Relaxed structures: C2/m Gd3BiO3(100) on F-43m GaP(100)

2 cells of Gd3BiO3(100) on 6 of GaP(100), with [010] along [01-1]; the film is strained by −2.3% and −2.3% in the plane and +1.7% along its normal. The learned potential PET-MAD placed the film on the substrate, for up to three pairs of terminations. DFT then relaxed up to 6 Å on each side of the interface, with the rest of the substrate held and the rest of the film rigid, and the same atoms of each slab alone.

The interface (16 Bi, 42 Ga, 48 Gd, 48 O and 42 P atoms), relaxed in r2SCAN+rVV10:
196
Lattice="0 7.6854 0 -11.5282 -3.8427 0 0 0 53.76" pbc="T T F"
Ga -9.606 -1.92 6.597
Ga -5.764 1.923 6.597
Ga -1.921 5.766 6.597
P -5.759 -0.251 6.728
P -9.603 0.254 6.728
P -1.918 0.254 6.728
P -9.601 3.591 6.728
P -1.916 3.591 6.728
P -5.761 4.096 6.728
Ga -11.525 -0.002 8.175
Ga -7.68 -0.001 8.175
Ga -3.84 -0.002 8.175
Ga -11.523 3.842 8.175
Ga -7.683 3.841 8.175
Ga -3.838 3.842 8.175
P -11.521 -1.923 9.56
P -7.687 -1.923 9.558
P -7.679 1.92 9.56
P -3.845 1.92 9.558
P -3.836 5.762 9.56
P -0.002 5.763 9.558
Ga -9.602 -1.922 10.914
Ga -5.763 -1.921 10.907
Ga -9.605 1.922 10.907
Ga -5.759 1.921 10.914
Ga -1.92 1.922 10.907
Ga -1.917 5.763 10.914
P -9.607 0 12.268
P -5.764 0 12.268
P -1.921 0 12.268
P -9.607 3.843 12.268
P -5.764 3.843 12.268
P -1.921 3.843 12.268
Ga -7.685 0 13.626
Ga -3.843 0 13.626
Ga 0 0 13.626
Ga -7.685 3.843 13.626
Ga -3.843 3.843 13.626
Ga 0 3.843 13.626
P -7.685 -1.921 14.985
P -7.685 1.921 14.985
P -3.843 1.921 14.985
P 0 1.921 14.985
P -3.843 5.764 14.985
P 0 5.764 14.985
Ga -9.607 -1.921 16.343
Ga -5.764 -1.921 16.343
Ga -9.607 1.921 16.343
Ga -5.764 1.921 16.343
Ga -1.921 1.921 16.343
Ga -1.921 5.764 16.343
P -9.607 0 17.702
P -5.764 0 17.702
P -1.921 0 17.702
P -9.607 3.843 17.702
P -5.764 3.843 17.702
P -1.921 3.843 17.702
Ga -3.841 0 19.024
Ga -3.838 3.843 19.045
Ga -11.526 -0.001 19.073
Ga -7.689 0 19.081
Ga -0.001 -0.001 19.081
Ga -7.7 3.843 19.073
P -11.522 -1.916 20.442
P -7.739 -1.928 20.448
P -11.522 1.915 20.442
P -7.739 1.929 20.448
P -3.827 1.903 20.387
P -3.827 5.783 20.388
Ga -5.777 1.956 21.729
Ga -5.778 5.734 21.729
Ga -1.897 1.958 21.811
Ga -1.898 5.726 21.812
Ga -9.65 -1.891 21.892
Ga -9.65 1.89 21.892
Ga -3.802 0.001 22.793
P -5.945 0.003 23.192
P -5.415 3.845 23.153
P -2.208 3.842 23.173
P -9.57 -0.001 23.309
P -1.681 -0.001 23.304
P -9.791 3.842 23.274
Ga -7.578 3.841 23.694
Ga -0.197 3.84 24.239
O -7.345 3.834 25.577
O -7.185 -0.009 25.844
Gd -3.159 -0.004 26.137
Gd -3.16 3.838 26.057
Bi -0.608 1.897 26.172
Bi -0.609 5.779 26.174
Gd -9.382 -0.007 26.316
Gd -9.546 3.836 26.317
Gd -6.526 -1.923 26.521
Gd -6.526 1.907 26.519
O -4.229 1.928 26.619
O -4.228 5.748 26.619
O -8.684 -1.961 27.088
O -8.684 1.947 27.088
O -9.994 -0.006 28.533
O -2.885 -0.004 28.456
O -10.027 3.836 28.529
O -2.9 3.838 28.532
Gd -0.641 3.838 28.844
Gd -0.645 -0.005 28.868
Gd -3.953 1.927 29.062
Gd -3.953 5.75 29.062
Bi -6.447 3.832 29.241
Gd -9.153 -1.929 29.292
Bi -6.443 -0.011 29.256
Gd -9.153 1.916 29.292
O -0.326 1.909 29.959
O -0.327 5.767 29.959
O -3.879 1.92 31.379
O -3.879 5.763 31.379
Gd -6.333 -1.972 32.072
Bi -9.106 -0.008 32.053
Gd -6.333 1.871 32.072
Bi -9.106 3.834 32.053
Gd -0.101 1.921 32.163
Gd -0.101 5.763 32.163
Gd -3.434 0.019 32.459
Gd -3.434 3.862 32.459
O -1.175 -0.002 32.573
O -1.175 3.841 32.573
O -5.561 -0.033 32.899
O -5.561 3.81 32.899
O -6.914 -1.919 34.296
O -6.914 1.924 34.296
O -11.304 -1.949 34.614
O -11.304 1.894 34.614
Gd -9.043 -1.972 34.725
Gd -9.043 1.871 34.725
Gd -0.849 -0.026 35.026
Gd -0.849 3.817 35.026
Gd -6.146 0.02 35.121
Bi -3.373 1.888 35.136
Gd -6.146 3.863 35.121
Bi -3.373 5.73 35.136
O -8.601 -0.031 35.812
O -8.601 3.812 35.812
O -0.793 -0.001 37.27
O -0.793 3.841 37.27
Bi -6.02 -1.93 37.944
Bi -6.02 1.913 37.944
Gd -3.247 -0.05 37.962
Gd -3.247 3.792 37.962
Gd -8.542 -0.001 38.053
Gd -8.542 3.842 38.053
Gd -0.347 1.941 38.35
Gd -0.347 5.783 38.35
O -9.616 -1.923 38.464
O -9.616 1.919 38.464
O -2.475 1.889 38.79
O -2.475 5.731 38.79
O -3.827 0.003 40.187
O -3.827 3.845 40.187
O -8.217 -0.028 40.505
O -8.217 3.815 40.505
Gd -5.956 -0.051 40.616
Gd -5.956 3.792 40.616
Gd -9.29 -1.947 40.916
Gd -9.29 1.895 40.916
Bi -0.286 -0.034 41.026
Gd -3.059 1.941 41.012
Bi -0.286 3.809 41.026
Gd -3.059 5.784 41.012
O -5.514 1.89 41.702
O -5.514 5.733 41.702
O -9.213 -1.948 43.161
O -9.213 1.894 43.161
Bi -2.943 -0.027 43.788
Gd -0.191 1.896 43.767
Bi -2.943 3.816 43.788
Gd -0.191 5.739 43.767
Gd -5.407 1.892 43.913
Gd -5.407 5.734 43.913
Gd -8.809 -0.023 44.264
Gd -8.809 3.82 44.264
O -6.523 -0.029 44.437
O -6.523 3.814 44.437
O -10.944 -0.028 44.574
O -10.944 3.815 44.574
O -0.741 1.893 45.964
O -0.741 5.736 45.964
O -5.153 1.891 46.352
O -5.153 5.734 46.352
Gd -2.861 1.895 46.547
Gd -2.861 5.738 46.547
Gd -6.274 -0.028 46.66
Gd -6.274 3.815 46.66
Gd -0.045 3.815 46.702
Gd -0.045 7.658 46.702
Bi -8.791 -1.966 47.169
Bi -8.791 1.876 47.169
O -2.213 -0.027 47.387
O -2.213 3.816 47.387

The strained slab of C2/m Gd3BiO3(100) alone (16 Bi, 48 Gd and 48 O atoms), relaxed in r2SCAN+rVV10:
112
Lattice="0 7.6854 0 -11.5282 -3.8427 0 0 0 35.84" pbc="T T F"
O -7.341 -0.004 6.935
O -7.341 3.838 6.935
Bi -0.688 1.918 7.39
Bi -0.688 5.761 7.39
Gd -9.535 -0.004 7.678
Gd -3.142 -0.003 7.732
Gd -9.535 3.838 7.678
Gd -3.142 3.84 7.732
Gd -6.644 -1.926 7.791
Gd -6.644 1.917 7.791
O -4.337 1.919 8.02
O -4.337 5.761 8.02
O -8.76 -1.925 8.446
O -8.76 1.917 8.446
O -10.072 -0.004 9.846
O -10.072 3.839 9.846
O -2.981 -0.002 9.965
O -2.981 3.841 9.965
Gd -0.692 -0.003 10.206
Gd -0.692 3.84 10.206
Gd -4.12 1.919 10.486
Gd -4.12 5.762 10.486
Bi -6.569 -0.008 10.607
Bi -6.569 3.835 10.606
Gd -9.246 -1.925 10.666
Gd -9.246 1.918 10.666
O -0.302 1.919 11.316
O -0.301 5.761 11.316
O -3.974 1.922 12.756
O -3.974 5.765 12.756
Gd -6.428 -1.97 13.449
Bi -9.201 -0.006 13.43
Gd -6.428 1.873 13.449
Bi -9.201 3.836 13.43
Gd -0.195 1.923 13.54
Gd -0.195 5.766 13.54
Gd -3.529 0.021 13.836
Gd -3.529 3.864 13.836
O -1.269 0 13.95
O -1.269 3.843 13.95
O -5.656 -0.031 14.276
O -5.656 3.812 14.276
O -7.009 -1.917 15.673
O -7.009 1.926 15.673
O -11.399 -1.947 15.991
O -11.399 1.896 15.991
Gd -9.137 -1.97 16.102
Gd -9.137 1.873 16.102
Gd -0.943 -0.024 16.403
Gd -0.943 3.819 16.403
Gd -6.24 0.022 16.498
Bi -3.467 1.89 16.513
Gd -6.24 3.865 16.498
Bi -3.467 5.733 16.513
O -8.696 -0.029 17.188
O -8.696 3.814 17.188
O -0.887 0.001 18.647
O -0.887 3.843 18.647
Bi -6.114 -1.928 19.32
Gd -3.341 -0.048 19.339
Bi -6.114 1.915 19.32
Gd -3.341 3.795 19.339
Gd -8.637 0.001 19.43
Gd -8.637 3.844 19.43
Gd -0.442 1.943 19.727
Gd -0.442 5.785 19.727
O -9.711 -1.921 19.841
O -9.711 1.921 19.841
O -2.569 1.891 20.167
O -2.569 5.733 20.167
O -3.922 0.005 21.564
O -3.922 3.848 21.564
O -8.312 -0.026 21.882
O -8.312 3.817 21.882
Gd -6.051 -0.048 21.993
Gd -6.051 3.794 21.993
Gd -9.385 -1.945 22.293
Gd -9.385 1.897 22.293
Bi -0.381 -0.032 22.403
Gd -3.154 1.943 22.389
Bi -0.381 3.811 22.403
Gd -3.154 5.786 22.389
O -5.609 1.892 23.079
O -5.609 5.735 23.079
O -9.308 -1.946 24.538
O -9.308 1.897 24.538
Gd -0.286 1.898 25.144
Gd -0.286 5.741 25.144
Bi -3.038 -0.025 25.165
Bi -3.038 3.818 25.165
Gd -5.502 1.894 25.29
Gd -5.502 5.736 25.29
Gd -8.904 -0.021 25.641
Gd -8.904 3.822 25.641
O -6.617 -0.027 25.814
O -6.617 3.816 25.814
O -11.039 -0.026 25.951
O -11.039 3.817 25.951
O -0.836 1.895 27.341
O -0.836 5.738 27.341
O -5.247 1.893 27.729
O -5.247 5.736 27.729
Gd -2.956 1.898 27.924
Gd -2.956 5.74 27.924
Gd -6.369 -0.025 28.037
Gd -6.369 3.817 28.037
Gd -0.14 -0.026 28.079
Gd -0.14 3.817 28.079
Bi -8.886 -1.964 28.546
Bi -8.886 1.879 28.546
O -2.307 -0.025 28.764
O -2.307 3.818 28.764

The interface (16 Bi, 42 Ga, 48 Gd, 48 O and 42 P atoms), relaxed in r2SCAN+rVV10:
196
Lattice="0 7.6854 0 -11.5282 -3.8427 0 0 0 56" pbc="T T F"
P -5.761 -0.011 6.743
P -9.604 3.831 6.743
P -1.919 3.831 6.743
Ga -7.219 -0.002 8.436
Ga -4.31 -0.001 8.44
Ga -11.062 3.841 8.436
Ga -8.153 3.842 8.44
Ga -3.376 3.841 8.436
Ga -0.467 3.842 8.44
P -11.526 -1.923 9.718
P -7.686 -1.921 9.718
P -7.683 1.92 9.718
P -3.843 1.922 9.718
P -3.841 5.763 9.718
P 0 5.765 9.718
Ga -9.606 -1.896 11.098
Ga -9.606 1.894 11.096
Ga -5.763 1.947 11.098
Ga -1.92 1.894 11.096
Ga -5.763 5.737 11.096
Ga -1.92 5.79 11.098
P -5.765 -0.001 12.44
P -9.608 3.842 12.44
P -1.922 3.842 12.44
P -9.608 -0.001 12.467
P -1.922 -0.001 12.467
P -5.765 3.842 12.467
Ga -7.685 0 13.806
Ga -3.843 0 13.806
Ga 0 0 13.806
Ga -7.685 3.843 13.806
Ga -3.843 3.843 13.806
Ga 0 3.843 13.806
P -7.685 -1.921 15.165
P -7.685 1.921 15.165
P -3.843 1.921 15.165
P 0 1.921 15.165
P -3.843 5.764 15.165
P 0 5.764 15.165
Ga -9.607 -1.921 16.523
Ga -5.764 -1.921 16.523
Ga -9.607 1.921 16.523
Ga -5.764 1.921 16.523
Ga -1.921 1.921 16.523
Ga -1.921 5.764 16.523
P -9.607 0 17.882
P -5.764 0 17.882
P -1.921 0 17.882
P -9.607 3.843 17.882
P -5.764 3.843 17.882
P -1.921 3.843 17.882
Ga -7.685 0 19.241
Ga -3.843 0 19.241
Ga 0 0 19.241
Ga -7.685 3.843 19.241
Ga -3.843 3.843 19.241
Ga 0 3.843 19.241
P -7.698 -1.913 20.591
P -7.678 1.919 20.588
P -3.795 1.92 20.619
P -0.048 1.922 20.587
P -3.777 5.768 20.628
P -0.038 5.768 20.59
Ga -9.657 -1.9 21.904
Ga -5.743 -1.878 21.899
Ga -9.633 1.938 21.891
Ga -5.736 1.877 21.925
Ga -1.897 1.887 22.065
Ga -1.875 5.806 22.099
P -9.713 3.867 23.249
P -5.742 3.86 23.215
P -9.703 0.021 23.256
P -5.657 -0.025 23.335
P -1.917 0.026 23.524
P -1.82 3.817 23.459
Ga -7.695 0.364 24.314
Ga -7.729 3.543 24.344
Ga -3.851 4.148 24.534
Ga -11.469 -3.794 24.904
Ga -11.424 0.06 24.953
Ga -3.88 0.214 24.996
P -7.742 1.948 25.893
P -10.562 -1.884 26.047
P -4.14 5.695 26.107
Bi -0.163 5.839 26.982
O -6.867 4.005 27.637
O -6.81 -0.019 27.664
Gd -2.977 0.043 28.02
Gd -8.975 0.102 28.097
Gd -8.999 3.903 28.102
Gd -2.937 4.031 28.128
Gd -6.166 2.007 28.209
Bi -0.481 1.992 28.183
Gd -6.113 -1.863 28.451
O -3.892 2.04 28.614
O -3.812 5.908 28.942
O -8.37 -1.838 28.971
O -8.271 2.002 29.003
O -9.673 0.143 30.335
O -9.671 3.881 30.342
O -2.453 0.153 30.473
O -2.45 3.938 30.453
Gd -0.243 0.129 30.876
Gd -0.236 3.915 30.876
Gd -3.656 2.028 31.011
Gd -8.776 -1.829 31.134
Gd -3.546 5.894 31.114
Bi -6.083 0.085 31.239
Gd -8.69 2.014 31.17
Bi -6.082 3.959 31.237
O -11.408 -1.82 31.915
O -0.053 5.864 31.902
O -3.523 2.032 33.362
O -3.523 5.875 33.362
Bi -8.75 0.104 34.036
Bi -8.75 3.946 34.036
Gd -5.977 -1.859 34.055
Gd -11.273 -1.81 34.146
Gd -11.273 2.033 34.146
Gd -5.977 1.983 34.055
Gd -3.078 0.131 34.443
Gd -3.078 3.974 34.443
O -0.818 0.11 34.556
O -0.818 3.953 34.556
O -5.205 0.079 34.882
O -5.205 3.922 34.882
O -6.558 -1.807 36.279
O -6.558 2.036 36.279
O -10.948 -1.837 36.597
O -10.948 2.006 36.597
Gd -8.687 -1.86 36.708
Gd -8.687 1.983 36.708
Gd -0.492 0.086 37.009
Gd -0.492 3.929 37.009
Gd -5.789 0.132 37.104
Bi -3.016 2 37.119
Gd -5.789 3.975 37.104
Bi -3.016 5.842 37.119
O -8.245 0.081 37.794
O -8.245 3.924 37.794
O -0.436 0.111 39.253
O -0.436 3.953 39.253
Bi -5.663 -1.818 39.927
Gd -2.89 0.062 39.945
Bi -5.663 2.025 39.927
Gd -2.89 3.905 39.945
Gd -8.186 0.111 40.037
Gd -8.186 3.954 40.037
Gd -11.519 -1.79 40.333
Gd -11.519 2.053 40.333
O -9.26 -1.811 40.447
O -9.26 2.031 40.447
O -2.118 2.001 40.773
O -2.118 5.843 40.773
O -3.471 0.115 42.17
O -3.471 3.957 42.17
O -7.861 0.084 42.488
O -7.861 3.927 42.488
Gd -5.6 0.062 42.599
Gd -5.6 3.904 42.599
Gd -8.934 -1.835 42.9
Gd -8.934 2.007 42.9
Bi -11.458 -3.764 43.009
Bi -11.458 0.078 43.009
Gd -2.703 2.053 42.995
Gd -2.703 5.896 42.995
O -5.158 2.002 43.685
O -5.158 5.845 43.685
O -8.857 -1.836 45.144
O -8.857 2.006 45.144
Gd -11.363 -1.835 45.75
Gd -11.363 2.008 45.75
Bi -2.587 0.085 45.771
Bi -2.587 3.928 45.771
Gd -5.051 2.004 45.896
Gd -5.051 5.846 45.896
Gd -8.453 0.089 46.247
Gd -8.453 3.932 46.247
O -6.167 0.083 46.42
O -6.167 3.926 46.42
O -10.588 0.084 46.557
O -10.588 3.927 46.557
O -0.385 2.005 47.947
O -0.385 5.848 47.947
O -4.796 2.003 48.335
O -4.796 5.846 48.335
Gd -2.505 2.007 48.53
Gd -2.505 5.85 48.53
Gd -5.918 0.084 48.643
Gd -5.918 3.927 48.643
Gd -11.217 0.084 48.685
Gd -11.217 3.927 48.685
Bi -8.435 -1.854 49.152
Bi -8.435 1.988 49.152
O -1.857 0.085 49.37
O -1.857 3.928 49.37
